Relaxed structures: Immm CsO(011) on Pnma GeSe(100)

5 cells of CsO(011) on 6 of GeSe(100), with [01-1] along [012]; the film is strained by +2.4% and −3.7% in the plane and +1.0% along its normal. The learned potential PET-MAD placed the film on the substrate, for up to three pairs of terminations. DFT then relaxed up to 6 Å on each side of the interface, with the rest of the substrate held and the rest of the film rigid, and the same atoms of each slab alone.

The interface (40 Cs, 60 Ge, 40 O and 60 Se atoms), relaxed in r2SCAN+rVV10:
200
Lattice="3.7854 9.1422 0 -11.3563 0 0 0 0 60.48" pbc="T T F"
Ge -8.523 2.819 7.549
Ge -4.737 2.819 7.549
Ge -0.952 2.819 7.549
Ge -4.737 7.391 7.549
Ge -0.952 7.391 7.549
Ge 2.833 7.391 7.549
Se -6.628 4.536 7.761
Se -2.842 4.536 7.761
Se 0.943 4.536 7.761
Se -6.628 9.107 7.761
Se -2.842 9.107 7.761
Se 0.943 9.107 7.761
Se -8.519 2.262 10.022
Se -4.734 2.262 10.022
Se -0.948 2.262 10.022
Se -8.519 6.833 10.022
Se -4.734 6.833 10.022
Se -0.948 6.833 10.022
Ge -10.412 0.552 10.238
Ge -6.627 0.552 10.238
Ge -2.841 0.552 10.238
Ge -6.627 5.123 10.238
Ge -2.841 5.123 10.238
Ge 0.944 5.123 10.238
Ge -8.517 4.04 13.065
Ge -4.732 4.04 13.065
Ge -0.946 4.04 13.065
Ge -4.732 8.611 13.065
Ge -0.946 8.611 13.065
Ge 2.839 8.611 13.065
Se -6.625 2.337 13.333
Se -2.839 2.337 13.333
Se 0.946 2.337 13.333
Se -6.625 6.908 13.333
Se -2.839 6.908 13.333
Se 0.946 6.908 13.333
Se -8.517 0.052 15.562
Se -4.732 0.052 15.562
Se -0.946 0.052 15.562
Se -8.517 4.623 15.562
Se -4.732 4.623 15.562
Se -0.946 4.623 15.562
Ge -10.41 1.754 15.83
Ge -6.625 1.754 15.83
Ge -2.839 1.754 15.83
Ge -6.625 6.325 15.83
Ge -2.839 6.325 15.83
Ge 0.946 6.325 15.83
Ge -8.517 2.817 18.518
Ge -4.732 2.817 18.518
Ge -0.946 2.817 18.518
Ge -4.732 7.388 18.518
Ge -0.946 7.388 18.518
Ge 2.839 7.388 18.518
Se -6.625 4.519 18.785
Se -2.839 4.519 18.785
Se 0.946 4.519 18.785
Se -6.625 9.091 18.785
Se -2.839 9.091 18.785
Se 0.946 9.091 18.785
Se -8.517 2.234 21.014
Se -4.732 2.234 21.014
Se -0.946 2.234 21.014
Se -8.517 6.805 21.014
Se -4.732 6.805 21.014
Se -0.946 6.805 21.014
Ge -10.41 0.531 21.282
Ge -6.625 0.531 21.282
Ge -2.839 0.531 21.282
Ge -6.625 5.103 21.282
Ge -2.839 5.103 21.282
Ge 0.946 5.103 21.282
Ge -8.517 4.04 23.97
Ge -4.732 4.04 23.97
Ge -0.946 4.04 23.97
Ge -4.732 8.611 23.97
Ge -0.946 8.611 23.97
Ge 2.839 8.611 23.97
Se -6.625 2.337 24.238
Se -2.839 2.337 24.238
Se 0.946 2.337 24.238
Se -6.625 6.908 24.238
Se -2.839 6.908 24.238
Se 0.946 6.908 24.238
Se -8.517 0.052 26.466
Se -4.732 0.052 26.466
Se -0.946 0.052 26.466
Se -8.517 4.623 26.466
Se -4.732 4.623 26.466
Se -0.946 4.623 26.466
Ge -10.41 1.754 26.734
Ge -6.625 1.754 26.734
Ge -2.839 1.754 26.734
Ge -6.625 6.325 26.734
Ge -2.839 6.325 26.734
Ge 0.946 6.325 26.734
Ge -8.505 2.805 29.441
Ge -4.726 7.381 29.419
Ge -4.721 2.797 29.464
Ge -0.917 2.778 29.531
Ge -0.919 7.345 29.518
Ge 2.857 7.367 29.498
Se -6.617 4.508 29.738
Se -2.815 4.499 29.735
Se 0.962 4.511 29.746
Se -6.619 9.087 29.734
Se -2.814 9.064 29.734
Se 0.963 9.079 29.751
Se -4.724 6.758 31.927
Se -8.496 2.177 31.953
Se -4.729 2.192 31.977
Se -8.494 6.774 32.019
Se -0.928 6.756 32.039
Se -0.921 2.203 32.055
Ge -10.373 0.478 32.207
Ge -6.617 0.464 32.19
Ge -2.823 0.501 32.202
Ge -6.606 5.05 32.205
Ge -2.841 5.049 32.182
Ge 0.99 5.059 32.211
Cs -8.39 3.2 35.522
Cs 2.94 8.63 35.518
Cs -4.642 1.316 35.605
Cs -0.863 4.963 35.567
Cs -4.616 6.831 35.579
O -9.527 0.308 36.373
O -1.966 2.108 36.387
O -5.735 3.968 36.412
O 1.823 5.79 36.364
O -1.96 7.604 36.419
O 1.387 4.854 37.419
O -6.189 8.518 37.428
O -2.391 1.181 37.452
O -6.185 3.034 37.463
O -2.393 6.674 37.479
Cs -7.266 0.239 38.099
Cs 0.324 2.061 38.073
Cs -3.461 3.884 38.102
Cs -7.263 5.728 38.09
Cs 0.33 7.541 38.09
Cs -2.591 1.13 40.54
Cs -6.377 2.958 40.54
Cs 1.194 4.787 40.54
Cs -2.591 6.615 40.54
Cs -6.377 8.444 40.54
O -7.479 0.144 41.198
O 0.092 1.972 41.198
O -3.693 3.801 41.198
O -7.479 5.629 41.198
O 0.092 7.458 41.198
O -0.318 1.083 42.344
O -4.103 2.911 42.344
O -7.889 4.74 42.344
O -0.318 6.568 42.344
O -4.103 8.397 42.344
Cs -5.206 0.09 43.002
Cs -8.992 1.918 43.002
Cs -1.421 3.747 43.002
Cs -5.206 5.575 43.002
Cs 2.364 7.404 43.002
Cs -0.4 0.937 45.444
Cs -4.185 2.765 45.444
Cs -7.971 4.594 45.444
Cs -0.4 6.422 45.444
Cs -4.185 8.251 45.444
O -9.073 1.779 46.103
O -1.502 3.608 46.103
O -5.287 5.436 46.103
O 2.284 7.265 46.103
O -1.502 9.093 46.103
O -9.483 0.89 47.248
O -1.912 2.718 47.248
O -5.697 4.547 47.248
O 1.873 6.375 47.248
O -1.912 8.204 47.248
Cs -6.801 1.725 47.907
Cs 0.77 3.554 47.907
Cs -3.015 5.382 47.907
Cs -6.801 7.211 47.907
Cs 0.77 9.039 47.907
Cs -9.657 0.769 50.361
Cs -2.086 2.598 50.361
Cs -5.872 4.426 50.361
Cs 1.699 6.255 50.361
Cs -2.086 8.083 50.361
O -6.962 1.6 51.022
O 0.609 3.429 51.022
O -3.176 5.257 51.022
O -6.962 7.085 51.022
O 0.609 8.914 51.022
O -7.401 0.686 52.135
O 0.17 2.514 52.135
O -3.616 4.343 52.135
O -7.401 6.171 52.135
O 0.17 7.999 52.135
Cs -4.74 1.447 52.881
Cs -8.526 3.276 52.881
Cs -0.955 5.104 52.881
Cs -4.74 6.932 52.881
Cs 2.83 8.761 52.881

The strained slab of Immm CsO(011) alone (40 Cs and 40 O atoms), relaxed in r2SCAN+rVV10:
80
Lattice="3.7854 9.1422 0 -11.3563 0 0 0 0 30.72" pbc="T T F"
Cs -4.626 1.371 6.74
Cs -8.407 3.205 6.736
Cs -0.84 5.031 6.738
Cs -4.625 6.855 6.739
Cs 2.946 8.685 6.737
O -9.524 0.336 7.465
O -1.953 2.165 7.466
O -5.736 3.997 7.469
O 1.833 5.824 7.465
O -1.952 7.653 7.468
O -2.398 1.215 8.536
O -6.183 3.046 8.537
O 1.388 4.873 8.534
O -2.397 6.702 8.537
O -6.184 8.529 8.536
Cs -7.269 0.241 9.24
Cs 0.304 2.069 9.237
Cs -3.48 3.896 9.241
Cs -7.268 5.727 9.242
Cs 0.305 7.555 9.24
Cs -2.622 1.141 11.678
Cs -6.408 2.969 11.678
Cs 1.163 4.798 11.678
Cs -2.622 6.626 11.678
Cs -6.408 8.455 11.678
O -7.51 0.155 12.337
O 0.061 1.983 12.337
O -3.724 3.812 12.337
O -7.51 5.64 12.337
O 0.061 7.469 12.337
O -0.349 1.094 13.482
O -4.135 2.922 13.482
O -7.92 4.751 13.482
O -0.349 6.579 13.482
O -4.135 8.408 13.482
Cs -5.238 0.101 14.141
Cs -9.023 1.929 14.141
Cs -1.452 3.758 14.141
Cs -5.238 5.586 14.141
Cs 2.333 7.415 14.141
Cs -0.431 0.948 16.583
Cs -4.216 2.776 16.583
Cs -8.002 4.605 16.583
Cs -0.431 6.433 16.583
Cs -4.217 8.261 16.583
O -9.104 1.79 17.241
O -1.533 3.619 17.241
O -5.319 5.447 17.241
O 2.252 7.276 17.241
O -1.533 9.104 17.241
O -9.514 0.901 18.387
O -1.943 2.729 18.387
O -5.729 4.558 18.387
O 1.842 6.386 18.387
O -1.943 8.214 18.387
Cs -6.832 1.736 19.045
Cs 0.739 3.565 19.045
Cs -3.047 5.393 19.045
Cs -6.832 7.222 19.045
Cs 0.739 9.05 19.045
Cs -9.688 0.78 21.5
Cs -2.117 2.609 21.5
Cs -5.903 4.437 21.5
Cs 1.668 6.266 21.5
Cs -2.117 8.094 21.5
O -6.993 1.611 22.161
O 0.578 3.44 22.161
O -3.208 5.268 22.161
O -6.993 7.096 22.161
O 0.578 8.925 22.161
O -7.433 0.697 23.273
O 0.138 2.525 23.273
O -3.647 4.353 23.273
O -7.433 6.182 23.273
O 0.138 8.01 23.273
Cs -4.772 1.458 24.019
Cs -8.557 3.286 24.019
Cs -0.986 5.115 24.019
Cs -4.772 6.943 24.019
Cs 2.799 8.772 24.019
